Relaxed structures: R-3c Ga2O3(01-12) on Cmc21 K2S3(010)

2 cells of Ga2O3(01-12) on 1 of K2S3(010), with [2-201] along [100]; the film is strained by +3.7% and −2.9% in the plane and −0.2% along its normal. The learned potential PET-MAD placed the film on the substrate, for up to three pairs of terminations. DFT then relaxed up to 6 Å on each side of the interface, with the rest of the substrate held and the rest of the film rigid, and the same atoms of each slab alone.

The interface (40 Ga, 16 K, 60 O and 24 S atoms), relaxed in r2SCAN+rVV10:
140
Lattice="7.2722 0 0 0 7.3464 0 0 0 50.4" pbc="T T F"
K 7.259 7.215 6.96
K 3.628 2.218 7.112
S 1.964 4.879 7.56
S 5.305 4.864 7.568
S 3.638 6.049 7.996
S 7.269 2.369 8.913
S 1.675 1.192 9.358
S 5.589 1.197 9.355
K 0.001 5.654 9.956
K 3.631 3.748 10.229
K 3.636 0.01 11.697
K 0 2.042 11.996
S 1.663 4.859 12.545
S 5.609 4.859 12.545
S 0 6.037 12.996
S 3.636 2.363 13.866
S 1.973 1.186 14.317
S 5.3 1.186 14.317
K 3.636 5.715 14.865
K 0 3.683 15.165
K 0 0.01 16.633
K 3.636 2.042 16.932
S 1.973 4.859 17.481
S 5.3 4.859 17.481
S 3.636 6.037 17.931
S 0 2.363 18.802
S 1.663 1.186 19.253
S 5.609 1.186 19.253
K 0 5.715 19.801
K 3.641 3.695 20.058
K 3.653 0.035 21.631
K 7.266 1.967 21.936
S 5.622 4.835 22.343
S 1.701 4.89 22.312
S 0.01 6.019 22.818
S 3.634 2.288 23.929
S 5.237 1.062 24.454
S 1.92 1.251 24.476
K 3.647 5.665 24.724
K 0.123 3.742 24.871
O 7.181 0.389 26.76
O 3.544 4.042 26.847
O 2.433 6.531 26.806
Ga 5.481 1.215 26.903
O 6.102 3.006 26.86
Ga 1.698 0.97 26.952
Ga 5.271 4.627 27.395
Ga 1.865 4.842 27.395
O 3.706 1.333 27.661
O 1.471 2.79 27.748
O 5.09 6.441 27.735
O 0.045 5.069 27.78
Ga 7.025 6.833 28.534
Ga 3.385 2.975 28.584
Ga 7.047 2.973 28.631
Ga 3.402 6.831 28.563
O 1.542 0.242 28.954
O 6.224 1.275 28.976
O 5.132 3.79 29.082
O 2.67 5.01 29.079
O 3.848 0.075 30.345
O 2.744 2.612 30.348
O 6.391 6.299 30.337
O 0.215 3.724 30.352
Ga 1.983 0.835 30.709
Ga 5.613 0.826 30.723
Ga 5.634 4.54 30.745
Ga 1.979 4.503 30.75
O 0.277 1.115 31.484
O 5.348 2.547 31.505
O 3.917 4.786 31.514
O 1.707 6.235 31.494
Ga 0.01 2.839 32.232
Ga 3.626 2.815 32.236
Ga 3.646 6.512 32.232
Ga 7.262 6.488 32.236
O 2.869 1.037 32.566
O 1.781 3.616 32.565
O 6.505 4.711 32.566
O 5.417 7.29 32.565
O 6.61 2.401 33.992
O 4.068 3.505 33.992
O 2.974 6.074 33.992
O 0.432 7.178 33.992
Ga 2.205 0.604 34.328
Ga 5.856 0.621 34.325
Ga 2.22 4.294 34.325
Ga 5.841 4.277 34.328
O 4.14 0.89 35.093
O 1.93 2.325 35.097
O 0.503 4.564 35.093
O 5.566 5.999 35.097
Ga 0.211 2.591 35.86
Ga 3.867 2.616 35.856
Ga 0.231 6.289 35.856
Ga 3.848 6.264 35.86
O 6.727 0.814 36.19
O 5.639 3.393 36.189
O 3.091 4.487 36.19
O 2.002 7.066 36.189
O 3.195 2.177 37.615
O 0.653 3.281 37.616
O 6.831 5.85 37.615
O 4.289 6.955 37.616
Ga 2.442 0.398 37.949
Ga 6.078 4.071 37.949
Ga 6.062 0.38 37.952
Ga 2.426 4.053 37.952
O 0.725 0.667 38.717
O 5.788 2.102 38.721
O 4.361 4.34 38.717
O 2.151 5.775 38.721
Ga 0.446 2.388 39.474
Ga 4.075 2.379 39.479
Ga 0.439 6.053 39.479
Ga 4.082 6.062 39.474
O 3.324 0.603 39.841
O 2.215 3.148 39.837
O 6.96 4.276 39.841
O 5.851 6.821 39.837
O 7.041 1.921 41.193
O 4.545 3.083 41.192
O 3.405 5.594 41.193
O 0.909 6.756 41.192
Ga 6.261 0.102 41.618
Ga 2.72 0.191 41.63
Ga 2.625 3.775 41.618
Ga 6.356 3.864 41.63
O 4.582 0.531 42.417
O 2.301 1.885 42.434
O 0.946 4.204 42.417
O 5.937 5.558 42.434
Ga 0.521 1.956 42.998
Ga 4.493 2.313 42.989
Ga 4.157 5.629 42.998
Ga 0.857 5.986 42.989
O 7.226 0.229 43.43
O 6.221 2.882 43.436
O 3.59 3.902 43.43
O 2.585 6.556 43.436

The strained slab of R-3c Ga2O3(01-12) alone (40 Ga and 60 O atoms), relaxed in r2SCAN+rVV10:
100
Lattice="7.2722 0 0 0 7.3464 0 0 0 30.24" pbc="T T F"
O 7.133 0.328 6.801
O 6.117 2.97 6.805
O 3.497 4.002 6.802
O 2.481 6.643 6.804
Ga 1.589 0.899 7.233
Ga 5.551 1.243 7.227
Ga 5.226 4.572 7.234
Ga 1.915 4.916 7.226
O 3.765 1.322 7.787
O 1.493 2.685 7.802
O 0.13 4.994 7.788
O 5.129 6.359 7.802
Ga 3.356 3.02 8.589
Ga 7.081 3.102 8.598
Ga 6.992 6.693 8.589
Ga 3.445 6.776 8.598
O 1.519 0.138 9.032
O 6.295 1.297 9.032
O 5.155 3.811 9.033
O 2.659 4.97 9.032
O 3.858 0.06 10.373
O 2.746 2.607 10.373
O 0.222 3.734 10.373
O 6.382 6.28 10.373
Ga 1.988 0.834 10.741
Ga 5.622 0.829 10.747
Ga 1.986 4.503 10.747
Ga 5.625 4.507 10.741
O 0.278 1.106 11.513
O 5.349 2.551 11.515
O 3.914 4.779 11.513
O 1.713 6.224 11.515
Ga 0.012 2.833 12.25
Ga 3.628 2.808 12.255
Ga 3.648 6.506 12.25
Ga 7.264 6.481 12.255
O 2.871 1.031 12.585
O 1.783 3.61 12.584
O 6.508 4.704 12.585
O 5.419 7.283 12.584
O 6.612 2.394 14.01
O 4.07 3.498 14.01
O 2.976 6.067 14.01
O 0.434 7.171 14.01
Ga 2.207 0.597 14.346
Ga 5.859 0.615 14.344
Ga 2.222 4.288 14.344
Ga 5.843 4.271 14.346
O 4.142 0.884 15.111
O 1.932 2.319 15.115
O 0.505 4.557 15.111
O 5.568 5.992 15.115
Ga 0.213 2.584 15.879
Ga 3.869 2.609 15.874
Ga 0.233 6.282 15.874
Ga 3.85 6.258 15.879
O 6.729 0.807 16.208
O 5.641 3.386 16.207
O 3.093 4.48 16.208
O 2.005 7.059 16.207
O 3.197 2.171 17.634
O 0.655 3.275 17.634
O 6.833 5.844 17.634
O 4.291 6.948 17.634
Ga 2.444 0.391 17.968
Ga 6.064 0.374 17.97
Ga 2.428 4.047 17.97
Ga 6.08 4.064 17.968
O 0.727 0.66 18.735
O 5.79 2.095 18.739
O 4.363 4.333 18.735
O 2.154 5.768 18.739
Ga 0.448 2.382 19.492
Ga 4.077 2.373 19.497
Ga 0.441 6.046 19.497
Ga 4.084 6.055 19.492
O 3.326 0.596 19.859
O 2.217 3.141 19.856
O 6.962 4.269 19.859
O 5.853 6.814 19.856
O 7.043 1.914 21.212
O 4.547 3.076 21.21
O 3.407 5.587 21.212
O 0.911 6.749 21.21
Ga 6.263 0.095 21.637
Ga 2.722 0.184 21.649
Ga 2.627 3.768 21.637
Ga 6.358 3.857 21.649
O 4.584 0.524 22.435
O 0.948 4.197 22.435
O 2.303 1.879 22.453
O 5.939 5.552 22.453
Ga 0.523 1.949 23.017
Ga 4.495 2.306 23.008
Ga 4.159 5.622 23.017
Ga 0.859 5.979 23.008
O 7.228 0.223 23.449
O 3.592 3.896 23.449
O 6.223 2.876 23.455
O 2.587 6.549 23.455

The interface (40 Ga, 16 K, 60 O and 24 S atoms), relaxed in r2SCAN+rVV10:
140
Lattice="7.2722 0 0 0 7.3464 0 0 0 51.2" pbc="T T F"
S 0.013 2.17 6.855
S 1.71 1.093 7.385
S 5.565 1.124 7.366
K 7.266 5.798 7.665
K 3.621 3.394 8.283
K 3.641 7.344 9.704
K 0.001 2.008 9.907
S 5.591 4.847 10.345
S 1.674 4.85 10.347
S 7.267 6.008 10.81
S 3.635 2.368 11.761
S 1.973 1.186 12.211
S 5.3 1.186 12.211
K 3.636 5.715 12.76
K 0 3.683 13.059
K 0 0.01 14.527
K 3.636 2.042 14.826
S 1.973 4.859 15.375
S 5.3 4.859 15.375
S 3.636 6.037 15.825
S 0 2.363 16.696
S 1.663 1.186 17.147
S 5.609 1.186 17.147
K 0 5.715 17.695
K 3.636 3.683 17.995
K 3.636 0.01 19.462
K 0 2.042 19.762
S 1.663 4.859 20.311
S 5.609 4.859 20.311
S 0.003 6.056 20.758
S 3.666 2.316 21.847
S 1.969 1.149 22.21
S 5.331 1.147 22.364
K 3.669 5.755 22.522
K 7.264 3.62 22.749
S 1.681 5.55 24.862
K 3.007 2.237 25.161
S 3.641 5.328 25.551
K 6.303 7.108 25.648
S 0.467 4.121 25.706
O 2.086 1.925 27.71
O 4.621 2.957 27.677
O 5.703 5.577 27.703
O 0.933 6.752 27.698
Ga 3.993 4.759 27.904
Ga 0.216 4.949 27.95
Ga 0.418 1.135 28.239
Ga 3.804 1.316 28.241
O 5.854 0.889 28.649
O 2.222 4.619 28.641
O 0.012 3.144 28.724
O 3.627 6.868 28.706
Ga 5.564 2.931 29.505
Ga 1.921 2.95 29.514
Ga 1.919 6.49 29.473
Ga 5.551 6.493 29.463
O 4.755 4.652 29.877
O 0.06 5.723 29.88
O 1.197 0.957 29.96
O 3.678 2.145 29.956
O 6.01 2.208 31.255
O 1.278 3.325 31.275
O 2.372 5.874 31.261
O 4.921 6.987 31.253
Ga 0.501 1.438 31.649
Ga 4.162 1.407 31.643
Ga 0.513 5.102 31.621
Ga 4.136 5.111 31.623
O 2.446 1.154 32.411
O 3.875 3.39 32.407
O 6.075 4.824 32.389
O 0.234 7.055 32.4
Ga 2.153 3.125 33.142
Ga 5.808 3.1 33.137
Ga 2.172 6.773 33.137
Ga 5.789 6.798 33.142
O 5.032 1.229 33.472
O 0.307 2.323 33.471
O 1.396 4.902 33.472
O 3.944 5.996 33.471
O 2.594 2.434 34.898
O 5.136 3.538 34.897
O 6.23 6.107 34.898
O 1.5 7.212 34.897
Ga 0.747 1.645 35.231
Ga 4.367 1.662 35.233
Ga 0.731 5.335 35.233
Ga 4.383 5.318 35.231
O 6.302 1.376 35.998
O 0.457 3.614 36.002
O 2.666 5.049 35.998
O 4.093 7.287 36.002
Ga 2.393 3.324 36.761
Ga 6.01 3.348 36.766
Ga 2.374 7.021 36.766
Ga 6.029 6.997 36.761
O 1.617 1.452 37.096
O 4.165 2.546 37.094
O 5.253 5.125 37.096
O 0.529 6.219 37.094
O 5.358 0.089 38.521
O 6.452 2.658 38.522
O 1.722 3.762 38.521
O 2.816 6.331 38.522
Ga 0.953 1.886 38.857
Ga 4.604 1.868 38.855
Ga 0.968 5.542 38.855
Ga 4.589 5.559 38.857
O 0.678 0.164 39.626
O 2.887 1.599 39.622
O 4.314 3.837 39.626
O 6.523 5.272 39.622
Ga 2.602 3.56 40.385
Ga 6.245 3.551 40.38
Ga 2.609 7.224 40.38
Ga 6.238 7.233 40.385
O 5.487 1.663 40.746
O 0.741 2.792 40.743
O 1.851 5.337 40.746
O 4.377 6.465 40.743
O 1.931 0.345 42.099
O 3.071 2.857 42.098
O 5.567 4.019 42.099
O 6.707 6.53 42.098
Ga 4.882 2.075 42.536
Ga 1.151 2.164 42.524
Ga 1.246 5.749 42.536
Ga 4.787 5.838 42.524
O 4.463 0.381 43.34
O 6.745 1.735 43.322
O 0.827 4.054 43.34
O 3.109 5.408 43.322
Ga 2.683 0.31 43.904
Ga 3.019 3.626 43.895
Ga 6.319 3.983 43.904
Ga 6.655 7.299 43.895
O 2.117 2.037 44.336
O 4.748 3.057 44.342
O 5.753 5.71 44.336
O 1.111 6.73 44.342
